Relaxed surfaces of La3AlO6 (Cmc21)

Miller indices refer to the conventional cell with roughly a = 9.4 Å, b = 11.8 Å, c = 5.6 Å. A slab's termination, or an adsorbate's site, needn't be the most stable one. Unless it was free, the lattice is the bulk crystal's, which may come from another functional.

A (010) slab (12 Al, 36 La and 72 O atoms), relaxed in r2SCAN+rVV10 with the first 52 atoms held:
120
Lattice="9.33 0 0 0 11.2539 0 0 0 32.9932" pbc="T T F"
O 0 1.047 12.972
O 0 6.674 12.972
O 3.182 1.529 13.438
O 6.148 1.529 13.438
O 3.182 7.156 13.438
O 6.148 7.156 13.438
O 3.182 4.343 13.688
O 6.148 4.343 13.688
O 3.182 9.97 13.688
O 6.148 9.97 13.688
O 0 3.861 14.154
O 0 9.488 14.154
La 1.798 0.203 14.824
La 7.532 0.203 14.824
La 4.665 2.818 14.813
La 1.798 5.83 14.824
La 7.532 5.83 14.824
La 4.665 8.445 14.813
Al 0 3.241 15.825
Al 0 8.868 15.825
O 0 1.486 16.064
O 0 7.113 16.064
O 3.289 1.273 16.406
O 6.041 1.273 16.406
O 3.289 6.9 16.406
O 6.041 6.9 16.406
O 1.376 4.087 16.587
O 7.954 4.087 16.587
O 1.376 9.714 16.587
O 7.954 9.714 16.587
O 4.665 4.3 16.929
O 4.665 9.927 16.929
Al 4.665 0.427 17.168
Al 4.665 6.054 17.168
La 0 0.004 18.18
La 2.867 3.016 18.169
La 6.463 3.016 18.169
La 0 5.631 18.18
La 2.867 8.643 18.169
La 6.463 8.643 18.169
O 4.665 1.047 18.84
O 4.665 6.674 18.84
O 1.483 1.529 19.306
O 7.847 1.529 19.306
O 1.483 7.156 19.306
O 7.847 7.156 19.306
O 1.483 4.343 19.555
O 7.847 4.343 19.555
O 1.483 9.97 19.555
O 7.847 9.97 19.555
O 4.665 3.861 20.021
O 4.665 9.488 20.021
O 8.448 5.101 8.25
O 0.895 10.701 8.246
O 1.834 3.17 8.462
O 4.812 4.442 8.503
O 7.483 8.793 8.455
O 4.52 10.065 8.506
La 2.729 0.556 8.912
La 6.598 6.198 8.911
La 9.031 3.121 8.973
La 2.708 5.217 9.029
La 0.283 8.729 8.973
La 6.619 10.852 9.028
O 4.888 1.566 9.878
Al 4.951 3.337 9.904
O 4.458 7.195 9.894
Al 4.389 8.964 9.912
O 8.006 1.249 10.428
O 1.334 6.873 10.431
O 1.49 1.229 10.713
O 6.314 4.132 10.715
O 7.855 6.871 10.703
O 3.032 9.762 10.726
O 3.524 4.017 10.832
O 5.817 9.651 10.832
O 0.119 4.302 11.061
O 9.214 9.926 11.06
Al 0.021 0.435 11.279
Al 9.314 6.065 11.279
La 4.621 0.016 12.291
La 1.818 3.006 12.302
La 7.573 2.996 12.347
La 4.708 5.644 12.292
La 1.761 8.625 12.344
La 7.517 8.635 12.308
La 2.907 0.183 20.648
La 6.424 5.811 20.648
La 6.482 0.193 20.69
La 0.043 2.83 20.703
La 2.85 5.821 20.688
La 9.287 8.457 20.702
Al 4.647 3.25 21.715
Al 4.685 8.877 21.715
O 4.782 1.487 21.932
O 4.546 7.114 21.934
O 8.186 1.207 22.162
O 1.148 6.836 22.161
O 1.643 1.321 22.273
O 3.187 4.054 22.287
O 7.691 6.948 22.272
O 6.151 9.674 22.283
O 5.998 4.06 22.562
O 3.339 9.69 22.565
Al 0.284 0.525 23.087
O 9.117 4.381 23.104
Al 9.051 6.151 23.084
O 0.217 10.009 23.111
La 4.372 0.304 24.022
La 7.377 2.409 23.966
La 4.953 5.92 24.02
La 1.957 8.036 23.965
La 1.936 3.383 24.084
La 7.397 9 24.081
O 6.503 0.358 24.532
O 0.149 1.628 24.49
O 2.821 5.98 24.535
O 9.185 7.253 24.488
O 3.781 2.285 24.744
O 5.557 7.893 24.745
